Relaxed structures: VSi2 on CdZnTe2(001)

The contact is strained to fit the semiconductor's face, in one or more orientations, and the learned potential PET-MAD chose the terminations. DFT then relaxed each cell, with the semiconductor's middle held.

A periodic cell with two interfaces (Cd23Si79Te56V44Zn23), relaxed in r2SCAN:
225
Lattice="4.4678 4.4678 0 -13.4033 13.4033 0 0.6746 1.4036 41.771" pbc="T T T"
Te -2.234 4.468 0
Te 2.234 4.468 0
Te -6.702 8.935 0
Te -2.234 8.935 0
Te -11.169 13.403 0
Te -6.702 13.403 0
Cd -2.234 6.702 1.724
Cd 2.234 6.702 1.724
Cd -6.702 11.169 1.724
Cd -2.234 11.169 1.724
Cd -11.169 15.637 1.724
Cd -6.702 15.637 1.724
Te 0 2.234 3.447
Te -4.468 6.702 3.447
Te 0 6.702 3.447
Te -8.935 11.169 3.447
Te -4.468 11.169 3.447
Te -8.935 15.637 3.447
Zn 0 4.468 4.912
Zn -4.468 8.935 4.912
Zn 0 8.935 4.912
Zn -8.936 13.403 4.912
Zn -4.468 13.403 4.912
Zn -8.936 17.871 4.912
Te -2.234 4.468 6.376
Te 2.234 4.468 6.376
Te -6.702 8.935 6.376
Te -2.234 8.935 6.376
Te -11.169 13.403 6.376
Te -6.702 13.403 6.376
Cd -2.207 6.719 8.143
Cd 2.217 6.72 8.116
Cd -2.163 11.135 8.126
Cd -6.701 11.167 8.101
Cd -11.185 15.64 8.103
Cd -6.71 15.638 8.107
Te 0.017 2.44 9.907
Te 0.028 6.489 9.865
Te -4.446 6.823 9.881
Te -4.468 10.966 9.856
Te -8.949 11.402 9.885
Zn -4.462 13.414 9.943
Te -8.948 15.412 9.885
Zn -8.982 17.864 9.948
Zn 0.458 8.881 10.572
Te -2.237 4.617 12.656
Te 2.997 4.282 13.748
Te -7.297 14.71 13.685
Te -8.361 9.881 13.843
Zn -1.353 2.617 13.857
Te -5.064 6.66 13.865
Te -0.326 7.405 13.86
Te -3.766 10.73 13.852
Zn -11.626 13.25 14.307
Si -9.356 13.683 15.035
Si 0.596 3.569 15.067
Si -2.722 7.027 15.112
Si -6.05 10.338 15.141
V -3.478 4.676 15.508
V -0.05 1.226 15.616
V 1.228 5.875 15.61
V -6.776 7.964 15.626
V -2.036 9.384 15.611
V -10.012 11.295 15.591
V -5.309 12.713 15.598
V -8.797 16.066 15.621
Si -11.106 15.332 16.217
Si -1.107 5.301 16.265
Si -4.397 8.668 16.341
Si -7.69 12.037 16.293
Si -1.73 2.975 16.766
Si 2.977 4.205 16.938
Si -5.078 6.375 16.945
Si -0.371 7.585 16.895
Si -11.764 13.056 16.911
Si -7.009 14.312 16.919
Si -8.395 9.748 16.954
Si -3.695 10.949 16.959
V 0.624 3.626 17.566
V -2.727 6.986 17.604
V -6.041 10.344 17.63
V -9.379 13.707 17.557
Si -3.336 4.616 18.134
Si 1.242 5.986 18.133
Si 0.014 1.269 18.152
Si -6.688 7.993 18.19
Si -2.091 9.335 18.176
Si -10.016 11.354 18.167
Si -5.409 12.697 18.183
Si -8.78 16.036 18.162
Si -1.053 5.306 18.802
Si -7.711 12.022 18.819
Si -11.082 15.351 18.791
Si -4.389 8.661 18.855
V -1.687 2.978 19.452
V 2.948 4.275 19.48
V -5.039 6.34 19.511
V -0.402 7.626 19.473
V -8.369 9.708 19.517
V -3.735 10.982 19.524
V -11.722 13.039 19.48
V -7.074 14.344 19.496
Si 0.631 3.629 20.144
Si -2.715 6.981 20.177
Si -6.054 10.345 20.207
Si -9.399 13.693 20.159
Si -0.032 1.331 20.791
Si -3.396 4.683 20.803
Si 1.312 5.926 20.788
Si -2.034 9.28 20.836
Si -10.079 11.398 20.826
Si -5.367 12.642 20.848
Si -8.724 15.986 20.807
Si -6.742 8.046 20.854
V -1.04 5.306 21.429
V -11.084 15.366 21.427
V -4.385 8.661 21.464
V -7.728 12.02 21.458
Si -1.656 2.946 22.036
Si 2.932 4.318 22.048
Si -5.007 6.3 22.085
Si -0.417 7.655 22.065
Si -8.356 9.667 22.114
Si -3.76 11.018 22.113
Si -11.702 13.016 22.063
Si -7.106 14.375 22.079
Si 0.637 3.632 22.688
Si -2.721 6.984 22.722
Si -6.057 10.341 22.749
Si -9.396 13.689 22.71
V -0.001 1.312 23.366
V -3.352 4.653 23.375
V 1.282 5.955 23.366
V -6.704 8.038 23.444
V -2.055 9.291 23.427
V -10.059 11.383 23.423
V -5.415 12.646 23.441
V -8.771 16.016 23.373
Si -1.03 5.292 24.047
Si -11.091 15.378 24.049
Si -4.375 8.654 24.1
Si -7.742 12.026 24.102
Si -1.696 2.987 24.694
Si 2.982 4.278 24.698
Si -5.073 6.362 24.739
Si -0.364 7.598 24.708
Si -11.755 13.069 24.707
Si -7.045 14.319 24.737
Si -8.438 9.717 24.764
Si -3.681 10.962 24.762
V 0.64 3.634 25.262
V -2.714 6.959 25.301
V -9.402 13.714 25.294
V -6.059 10.339 25.374
Si 0.041 1.279 25.927
Si -3.293 4.591 25.911
Si 1.253 5.983 25.924
Si -8.826 16.075 25.919
Si -6.656 7.998 26.097
Si -2.071 9.31 26.072
Si -10.053 11.37 26.077
Si -5.466 12.684 26.103
Si -1.036 5.302 26.58
Si -4.372 8.649 26.65
Si -11.067 15.356 26.588
Si -7.758 12.042 26.654
V -0.444 10.729 27.246
V 3.029 4.336 27.272
V 2.723 7.396 27.269
V -0.267 7.616 27.297
V -8.334 9.699 27.283
V -3.783 10.984 27.28
V -7.216 14.424 27.251
V -7.379 17.516 27.289
Si 0.648 3.615 27.718
Si -2.658 7.121 27.815
Si -9.475 13.546 27.862
Te -6.053 10.351 28.816
Te 0.18 1.354 29.029
Te -3.148 4.713 28.968
Te 1.102 5.892 29.031
Te -8.957 15.951 28.973
Te -2.149 10.811 29.338
Te -5.493 14.417 29.339
Cd -1.633 8.094 30.198
Cd -10.56 12.6 30.463
Cd -6.025 8.539 31.033
Cd -6.075 12.205 31.008
Cd -1.591 3.477 31.652
Te -8.301 17.138 32.348
Te 0.986 3.615 32.354
Te -3.65 8.059 32.384
Te -8.396 12.658 32.432
Te 0.325 7.997 32.523
Te -3.811 12.59 32.641
Zn 0.721 1.397 33.883
Zn -3.812 5.84 33.928
Zn -8.246 14.99 33.877
Zn 0.672 5.693 33.965
Zn -3.763 10.27 33.958
Zn -8.306 10.457 33.966
Te -1.559 5.871 35.395
Te 2.908 5.871 35.395
Te -6.027 10.339 35.395
Te -1.559 10.339 35.395
Te -10.495 14.807 35.395
Te -6.027 14.807 35.395
Cd -1.559 3.637 37.118
Cd 2.908 3.637 37.118
Cd -6.027 8.105 37.118
Cd -1.559 8.105 37.118
Cd -10.495 12.573 37.118
Cd -6.027 12.573 37.118
Te 0.675 3.637 38.842
Te -3.793 8.105 38.842
Te 0.675 8.105 38.842
Te -8.261 12.573 38.842
Te -3.793 12.573 38.842
Te -8.261 17.041 38.842
Zn 0.675 1.404 40.307
Zn -3.793 5.871 40.307
Zn 0.675 5.871 40.307
Zn -8.261 10.339 40.307
Zn -3.793 10.339 40.307
Zn -8.261 14.807 40.307

A periodic cell with two interfaces (Cd23Si78Te55V44Zn23), relaxed in r2SCAN:
223
Lattice="-4.4678 4.4678 0 -13.4033 -13.4033 0 -7.499 -4.0894 41.27" pbc="T T T"
Te -15.637 -8.935 0
Te -11.169 -8.935 0
Te -11.169 -4.468 0
Te -6.702 -4.468 0
Te -6.702 0 0
Te -2.234 0 0
Cd -15.637 -11.169 1.724
Cd -15.637 -6.702 1.724
Cd -11.169 -6.702 1.724
Cd -11.169 -2.234 1.724
Cd -6.702 -2.234 1.724
Cd -6.702 2.234 1.724
Te -13.403 -11.169 3.447
Te -13.403 -6.702 3.447
Te -8.935 -6.702 3.447
Te -8.935 -2.234 3.447
Te -4.468 -2.234 3.447
Te -4.468 2.234 3.447
Zn -17.871 -8.936 4.912
Zn -13.403 -8.935 4.912
Zn -13.403 -4.468 4.912
Zn -8.935 -4.468 4.912
Zn -8.936 0 4.912
Zn -4.468 0 4.912
Te -15.637 -8.935 6.376
Te -11.169 -8.935 6.376
Te -11.169 -4.468 6.376
Te -6.702 -4.468 6.376
Te -6.702 0 6.376
Te -2.234 0 6.376
Cd -15.662 -11.183 8.084
Cd -15.602 -6.731 8.121
Cd -11.143 -6.687 8.135
Cd -11.13 -2.225 8.117
Cd -6.761 -2.229 8.104
Cd -6.716 2.225 8.095
Te -17.865 -11.473 9.813
Te -13.37 -11.078 9.783
Te -8.92 -6.365 9.799
Te -4.502 -1.883 9.763
Te -8.949 -2.291 9.921
Te -13.272 -6.778 10.185
Zn -17.981 -9.049 10.355
Zn -8.905 0.169 10.366
Zn -13.622 -4.287 10.46
Te -10.649 -8.88 12.81
Zn -12.661 -6.848 13.009
Te -7.202 -3.997 13.101
Te -8.147 0.766 13.126
Te -18.536 -9.555 13.215
Te -11.652 -2.789 13.156
Te -13.948 -10.76 13.268
Si -10.984 -5.148 14.216
Zn -7.733 -1.675 14.212
Si -14.594 -8.318 14.27
Si -17.74 -12.077 14.37
V -12.292 -9.137 14.896
V -16.908 -7.831 14.927
V -8.667 -5.706 14.896
V -13.323 -4.39 14.861
V -5.331 -2.552 14.929
V -10.189 -0.987 14.905
V -15.422 -12.481 14.966
V -6.615 2.179 14.961
Si -16.148 -10.155 15.55
Si -9.389 -3.337 15.509
Si -12.795 -6.761 15.618
Si -6.064 -0.192 15.563
Si -17.143 -14.176 16.092
Si -10.448 -7.412 16.078
Si -15.128 -6.121 16.078
Si -7.146 -4.056 16.222
Si -11.676 -2.704 16.22
Si -8.322 0.563 16.232
Si -13.894 -10.83 16.276
Si -18.384 -9.46 16.279
V -11.131 -5.073 16.824
V -17.798 -11.813 16.923
V -14.434 -8.449 16.858
V -7.734 -1.748 16.921
Si -12.076 -9.056 17.442
Si -8.761 -5.711 17.442
Si -13.486 -4.47 17.422
Si -15.456 -12.46 17.511
Si -20.146 -11.195 17.483
Si -16.794 -7.817 17.483
Si -5.353 -2.375 17.47
Si -10.098 -1.096 17.464
Si -16.115 -10.133 18.117
Si -12.78 -6.765 18.122
Si -9.428 -3.402 18.085
Si -6.047 -0.089 18.119
V -10.452 -7.4 18.748
V -17.131 -14.121 18.793
V -13.798 -10.763 18.825
V -18.434 -9.503 18.831
V -15.106 -6.133 18.759
V -7.112 -4.049 18.796
V -11.76 -2.784 18.778
V -8.371 0.56 18.81
Si -17.792 -11.817 19.503
Si -14.439 -8.441 19.471
Si -11.11 -5.092 19.453
Si -7.74 -1.746 19.493
Si -15.49 -12.485 20.145
Si -20.084 -11.129 20.137
Si -12.154 -9.132 20.119
Si -16.734 -7.772 20.13
Si -8.812 -5.769 20.092
Si -13.405 -4.413 20.102
Si -5.439 -2.425 20.121
Si -10.041 -1.06 20.103
V -12.778 -6.769 20.736
V -9.43 -3.421 20.735
V -16.111 -10.128 20.758
V -6.064 -0.08 20.768
Si -17.106 -14.104 21.394
Si -13.753 -10.749 21.395
Si -18.459 -9.517 21.397
Si -10.422 -7.386 21.36
Si -15.128 -6.143 21.382
Si -7.072 -4.037 21.358
Si -11.789 -2.8 21.35
Si -8.427 0.549 21.382
Si -17.785 -11.815 22.044
Si -14.436 -8.444 22.011
Si -11.117 -5.101 22.004
Si -7.744 -1.738 22.015
V -15.468 -12.467 22.713
V -20.095 -11.162 22.736
V -12.134 -9.086 22.722
V -16.74 -7.81 22.713
V -8.793 -5.735 22.658
V -13.427 -4.435 22.714
V -5.434 -2.386 22.716
V -10.071 -1.107 22.662
Si -19.473 -13.482 23.407
Si -16.092 -10.134 23.392
Si -12.78 -6.76 23.372
Si -9.433 -3.421 23.359
Si -17.175 -14.184 24.049
Si -13.788 -10.805 24.048
Si -18.398 -9.469 24.042
Si -10.491 -7.457 24.039
Si -7.114 -4.079 23.983
Si -11.749 -2.759 23.991
Si -8.363 0.63 24.02
Si -15.069 -6.052 24.068
V -17.761 -11.821 24.636
V -14.438 -8.443 24.61
V -11.112 -5.106 24.618
V -7.771 -1.734 24.578
Si -8.736 -5.665 25.196
Si -10.127 -1.163 25.2
Si -15.404 -12.409 25.254
Si -16.737 -7.853 25.313
Si -20.129 -11.203 25.391
Si -12.139 -9.07 25.411
Si -13.445 -4.432 25.391
Si -5.432 -2.388 25.376
Si -16.089 -10.132 25.923
Si -12.828 -6.776 25.892
Si -9.408 -3.391 25.901
Si -19.497 -13.513 26.018
V -7.097 -4.158 26.54
V -11.741 -2.653 26.532
V -8.48 0.434 26.518
V -17.103 -14.052 26.561
V -13.807 -10.903 26.604
V -18.407 -9.413 26.621
V -10.412 -7.293 26.576
V -15.142 -6.107 26.631
Si -17.928 -11.787 27.156
Si -11.175 -4.941 27.156
Si -7.634 -1.852 27.156
Te -15.547 -12.475 28.336
Te -8.818 -5.651 28.251
Te -10.028 -1.155 28.275
Te -14.037 -8.909 28.429
Te -16.855 -7.967 28.406
Te -21.693 -11.355 28.592
Te -15.035 -4.446 28.762
Cd -12.738 -6.28 28.885
Cd -18.943 -10.758 29.576
Cd -14.177 -10.402 30.91
Cd -18.621 -15.447 31.023
Cd -9.602 -6.482 31.03
Te -12.196 -6.318 31.794
Te -7.754 -1.881 31.85
Te -16.714 -10.742 31.856
Te -16.164 -6.337 31.95
Te -11.575 -1.859 31.985
Te -20.59 -10.757 32.143
Zn -20.888 -13.166 33.442
Zn -11.976 -8.64 33.418
Zn -16.478 -8.503 33.419
Zn -7.505 -4.084 33.401
Zn -11.967 -4.011 33.43
Zn -16.438 -12.923 33.452
Te -23.136 -13.025 34.894
Te -18.668 -13.025 34.894
Te -18.668 -8.557 34.894
Te -14.201 -8.557 34.894
Te -14.201 -4.089 34.894
Te -9.733 -4.089 34.894
Cd -18.668 -15.259 36.617
Cd -18.668 -10.791 36.617
Cd -14.201 -10.791 36.617
Cd -14.201 -6.323 36.617
Cd -9.733 -6.323 36.617
Cd -9.733 -1.855 36.617
Te -20.902 -15.259 38.341
Te -20.902 -10.791 38.341
Te -16.435 -10.791 38.341
Te -16.435 -6.323 38.341
Te -11.967 -6.323 38.341
Te -11.967 -1.855 38.341
Zn -20.902 -13.025 39.805
Zn -16.435 -13.025 39.805
Zn -16.435 -8.557 39.805
Zn -11.967 -8.557 39.805
Zn -11.967 -4.089 39.805
Zn -7.499 -4.089 39.805

A periodic cell with two interfaces (Cd20Si59Te47V36Zn20), relaxed in r2SCAN:
182
Lattice="4.4678 8.9355 0 -8.9355 4.4678 0 -3.5579 3.0691 39.9254" pbc="T T T"
Te -6.702 4.468 0
Te -2.234 4.468 0
Te 2.234 4.468 0
Te -2.234 8.935 0
Te 2.234 8.935 0
Cd -2.234 2.234 1.724
Cd -6.702 6.702 1.724
Cd -2.234 6.702 1.724
Cd 2.234 6.702 1.724
Cd -2.234 11.169 1.724
Te 0 2.234 3.447
Te -4.468 6.702 3.447
Te 0 6.702 3.447
Te -4.468 11.169 3.447
Te 0 11.169 3.447
Zn -4.468 4.468 4.912
Zn 0 4.468 4.912
Zn -4.468 8.935 4.912
Zn 0 8.935 4.912
Zn -4.468 13.403 4.912
Te -6.702 4.468 6.376
Te -2.234 4.468 6.376
Te -6.702 8.936 6.376
Te -2.234 8.935 6.376
Te 2.234 8.935 6.376
Cd -2.504 6.712 8.043
Cd -2.264 2.241 8.12
Cd -6.635 6.725 8.139
Cd 2.278 6.711 8.058
Cd -2.143 11.159 8.162
Te -0.088 6.608 9.555
Te -8.934 6.744 9.751
Te -4.497 6.473 9.943
Te 0.037 11.232 9.939
Te -4.504 11.127 9.957
Zn 0.083 8.856 10.795
Zn 0.042 4.496 11.109
Zn -4.635 8.748 11.102
Zn -4.155 12.086 12.389
Te -5.957 4.259 12.799
Te -9.538 5.666 12.874
Te -6.913 8.511 12.856
Te -1.907 5.2 12.956
Te 0.718 7.946 13.146
Te -2.857 9.283 13.114
Zn -0.224 11.053 13.736
Si -2.22 2.154 14.617
Si -3.66 6.409 14.645
Si -5.119 10.989 14.559
V -1.44 7.358 14.65
V -8.783 7.495 14.682
V -2.859 11.735 14.673
V -5.234 4.768 15.289
V -6.614 9.278 15.321
V 0.829 9.324 15.362
V -2.248 4.54 15.683
Si 0.024 5.45 15.671
Si -7.484 5.454 15.667
V -3.811 9.041 15.694
Si -1.483 9.868 15.711
V -5.354 13.618 15.693
Si -5.383 7.197 16.235
Si -6.805 11.707 16.237
Si -3.86 2.814 16.33
Si -0.929 2.553 16.828
Si -2.424 6.999 16.826
Si -0.167 7.728 16.849
Si -3.94 11.477 16.823
Si -7.617 7.77 16.883
Si -1.69 12.188 16.867
Si -3.92 5.223 17.435
Si -5.39 9.689 17.485
Si 2.063 9.716 17.521
Si -8.536 5.035 17.879
Si -1.065 5.026 17.88
Si -2.582 9.484 17.896
V -6.236 5.714 18.001
V -7.702 10.203 17.998
V -0.272 10.18 18.003
V -4.08 7.64 18.54
V -2.573 3.185 18.57
V -5.562 12.115 18.558
Si -4.88 3.748 19.146
V -8.646 7.431 19.099
V -1.198 7.419 19.075
Si 1.076 8.21 19.147
V -2.687 11.89 19.092
Si -6.371 8.208 19.157
Si -2.708 5.602 19.638
Si -4.191 10.074 19.666
Si -5.673 14.548 19.673
Si -7.272 5.36 20.218
Si -5.007 6.113 20.234
Si -8.759 9.824 20.211
Si -1.307 9.827 20.222
Si -6.494 10.578 20.249
Si 0.96 10.576 20.253
Si -1.359 3.574 20.81
Si -2.855 8.042 20.776
Si -4.331 12.506 20.793
Si -7.429 7.868 21.316
Si 0.024 7.851 21.304
Si -1.46 12.33 21.312
V -3.644 4.135 21.372
V -5.144 8.602 21.384
V -6.621 13.051 21.365
V -8.937 6.043 21.91
V -1.504 6.042 21.861
V -2.966 10.505 21.91
V -6.058 5.791 22.454
Si -3.805 6.618 22.535
V -7.541 10.247 22.486
V -0.086 10.232 22.48
Si -2.323 2.148 22.582
Si -5.269 11.065 22.555
Si -9.088 8.471 23.003
Si -1.634 8.468 22.953
Si -3.121 12.926 22.983
Si -4.616 3.77 23.605
Si -3.89 8.989 23.612
Si -7.634 12.653 23.564
Si -5.388 13.449 23.59
Si -2.351 4.597 23.654
Si -6.174 8.265 23.65
Si -0.296 6.383 24.204
Si -7.676 6.459 24.16
Si -1.683 10.928 24.231
Si -4.909 6.309 24.727
V -9.986 6.952 24.673
V -2.577 7.046 24.66
Si -6.338 10.683 24.762
V -4.041 11.495 24.769
Si 1.099 10.713 24.901
V -0.364 8.806 25.128
V -6.339 4.409 25.152
V -7.956 8.875 25.263
V -3.43 4.409 25.749
V -6.383 13.135 25.746
V -4.862 8.684 25.792
Si -4.115 13.895 25.805
Si -2.554 9.315 25.892
Te -8.199 11.511 26.817
Te -10.147 8.108 27.093
Te -3.2 6.733 27.219
Te -6.715 7.493 27.257
Te -4.691 11.532 27.392
Te -0.8 12.389 27.384
Cd -1.262 9.636 28.284
Cd -5.693 14.336 28.468
Cd -1.253 5.745 29.149
Cd -5.723 9.476 29.063
Cd -5.853 5.371 29.297
Te 0.913 9.736 30.314
Te -3.342 9.687 30.548
Te -8.237 5.3 30.659
Te -7.949 9.813 30.737
Te -3.515 5.294 30.823
Zn -3.566 2.91 32.045
Zn -8.043 7.508 32.129
Zn -3.544 7.589 32.144
Zn -3.562 11.92 32.057
Zn -8.008 12.152 32.063
Te -10.26 7.537 33.549
Te -5.792 7.537 33.549
Te -1.324 7.537 33.549
Te -5.792 12.005 33.549
Te -1.324 12.005 33.549
Cd -5.792 5.303 35.273
Cd -10.26 9.771 35.273
Cd -5.792 9.771 35.273
Cd -1.324 9.771 35.273
Cd -5.792 14.238 35.273
Te -8.026 5.303 36.996
Te -3.558 5.303 36.996
Te -8.026 9.771 36.996
Te -3.558 9.771 36.996
Te -8.026 14.238 36.996
Zn -3.558 3.069 38.461
Zn -8.026 7.537 38.461
Zn -3.558 7.537 38.461
Zn -8.026 12.005 38.461
Zn -3.558 12.005 38.461

A periodic cell with two interfaces (Cd20Si59Te47V36Zn20), relaxed in r2SCAN:
182
Lattice="4.4678 8.9355 0 -8.9355 4.4678 0 4.4008 -3.0497 39.8584" pbc="T T T"
Te -6.702 4.468 0
Te -2.234 4.468 0
Te 2.234 4.468 0
Te -2.234 8.935 0
Te 2.234 8.935 0
Cd -2.234 2.234 1.724
Cd -6.702 6.702 1.724
Cd -2.234 6.702 1.724
Cd 2.234 6.702 1.724
Cd -2.234 11.169 1.724
Te -4.468 2.234 3.447
Te 0 2.234 3.447
Te -4.468 6.702 3.447
Te 0 6.702 3.447
Te -4.468 11.169 3.447
Zn 0 0 4.912
Zn -4.468 4.468 4.912
Zn 0 4.468 4.912
Zn -4.468 8.935 4.912
Zn 0 8.935 4.912
Te -6.702 4.468 6.376
Te -2.234 4.468 6.376
Te 2.234 4.468 6.376
Te -2.234 8.935 6.376
Te 2.234 8.935 6.376
Cd 2.11 2.266 8.112
Cd -2.13 6.68 8.108
Cd 2.236 6.694 8.082
Cd -2.517 11.177 8.059
Cd -2.186 2.283 8.19
Te -4.665 2.542 9.661
Te -4.494 6.309 9.652
Te 0.014 1.958 9.933
Te 4.342 6.511 9.896
Te 0.104 6.66 9.937
Zn -0.126 9.127 10.638
Zn -4.16 8.6 10.718
Zn -5.103 4.403 11.663
Zn 0.282 2.76 12.414
Te -2.099 8.821 12.439
Te 1.844 9.8 12.378
Te -2.326 4.931 12.556
Te 0.961 -0.566 12.696
Zn 0.918 7.088 12.749
Te 3.245 3.175 13.035
Si -4.822 3.244 14.021
Si -0.33 4.704 14.078
Si 3.943 6.175 14.147
V -6.013 5.283 14.183
V -1.449 6.905 14.226
V 3.075 8.411 14.225
V -3.231 1.656 14.82
V 1.266 3.159 14.825
V -3.29 9.076 14.784
Si 0.54 0.893 15.141
V -2.968 4.518 15.232
V 1.443 6.068 15.223
Si -3.884 6.752 15.172
V 5.916 7.491 15.227
Si 0.549 8.331 15.193
Si -1.155 2.959 15.723
Si -1.175 10.403 15.669
Si 3.22 4.487 15.773
Si -5.46 4.355 16.325
Si -1.717 0.696 16.381
Si 2.744 2.152 16.388
Si -0.992 5.89 16.359
Si 3.491 7.379 16.366
Si -1.741 8.154 16.389
Si -3.659 2.909 16.972
Si 0.805 4.419 16.98
Si 5.275 5.88 16.972
Si 0.997 -0.199 17.387
Si -3.475 5.736 17.41
Si 0.983 7.253 17.399
V 0.304 2.101 17.515
V -4.175 8.04 17.477
V 0.29 9.546 17.509
V -1.627 4.24 18.047
V -6.091 2.743 18.05
V 2.824 5.741 18.067
V 3.07 1.151 18.594
V -1.411 7.116 18.604
V 3.067 8.606 18.606
Si -2.188 1.945 18.651
Si 2.277 3.429 18.654
Si -2.196 9.39 18.656
Si 4.884 7.102 19.147
Si -4.049 4.122 19.168
Si 0.412 5.619 19.165
Si 0.67 1.048 19.723
Si 4.367 4.799 19.737
Si -3.814 7.001 19.716
Si 0.652 8.493 19.724
Si -0.086 10.763 19.742
Si -0.083 3.313 19.751
Si 2.45 -0.488 20.305
Si -2.019 5.484 20.32
Si 2.437 6.953 20.307
Si -1.84 0.884 20.809
Si 2.633 2.363 20.819
Si -1.86 8.331 20.82
V -2.56 3.184 20.869
V 1.899 4.652 20.864
V -2.588 10.632 20.874
V -4.471 5.339 21.434
V -0.023 6.841 21.429
V 4.451 8.303 21.359
V 0.248 2.25 21.996
V 4.685 3.731 21.95
Si -0.558 4.524 22.043
V 0.22 9.71 21.956
Si -5.05 3.029 22.053
Si 3.881 5.992 22.059
Si 2.065 0.716 22.536
Si -2.433 6.702 22.537
Si 2.007 8.185 22.493
Si -2.165 2.147 23.055
Si 2.257 3.605 23.115
Si -2.914 4.414 23.104
Si 1.512 5.889 23.085
Si -2.273 9.634 23.093
Si 5.868 7.444 23.151
Si -0.368 0.546 23.685
Si 4.11 2.174 23.787
Si -0.48 8.164 23.752
V -5.287 4.294 24.226
V -0.904 5.79 24.249
V 3.436 7.196 24.21
Si -4.783 1.917 24.255
Si -0.23 3.482 24.269
Si 4.162 4.81 24.259
V 1.602 1.896 24.747
V -2.814 7.968 24.736
V 1.667 9.517 24.696
V 1.839 4.863 25.241
V 5.977 6.331 25.233
Si 1.146 7.26 25.245
V -2.778 3.236 25.261
Si -3.187 5.602 25.409
Te -0.767 1.71 26.311
Te 2.16 -0.293 26.373
Te 3.639 6.491 26.79
Te -0.079 5.895 26.933
Te 2.455 3.028 27.015
Te -2.058 9.238 27.074
Te 0.754 10.193 27.159
Cd 5.195 2.507 27.682
Cd -2.794 4.092 28.051
Cd 2.064 8.096 28.799
Cd 2.223 -0.612 29.152
Cd 2.044 3.612 29.755
Te -4.365 3.649 30.535
Te 4.658 3.607 30.499
Te -0.502 3.7 30.531
Te -0.226 8.052 30.465
Te 4.33 8.187 30.572
Zn 4.417 1.421 32.034
Zn -0.092 1.524 32.043
Zn -0.078 5.934 31.996
Zn 4.419 5.905 32.039
Zn -0.041 10.188 31.973
Te -2.301 1.418 33.482
Te 2.167 1.418 33.482
Te -2.301 5.886 33.482
Te 2.167 5.886 33.482
Te 6.635 5.886 33.482
Cd 2.167 -0.816 35.206
Cd -2.301 3.652 35.206
Cd 2.167 3.652 35.206
Cd 6.635 3.652 35.206
Cd 2.167 8.12 35.206
Te 4.401 -0.816 36.929
Te -0.067 3.652 36.929
Te 4.401 3.652 36.929
Te -0.067 8.12 36.929
Te 4.401 8.12 36.929
Zn -0.067 1.418 38.394
Zn 4.401 1.418 38.394
Zn -0.067 5.886 38.394
Zn 4.401 5.886 38.394
Zn -0.067 10.354 38.394
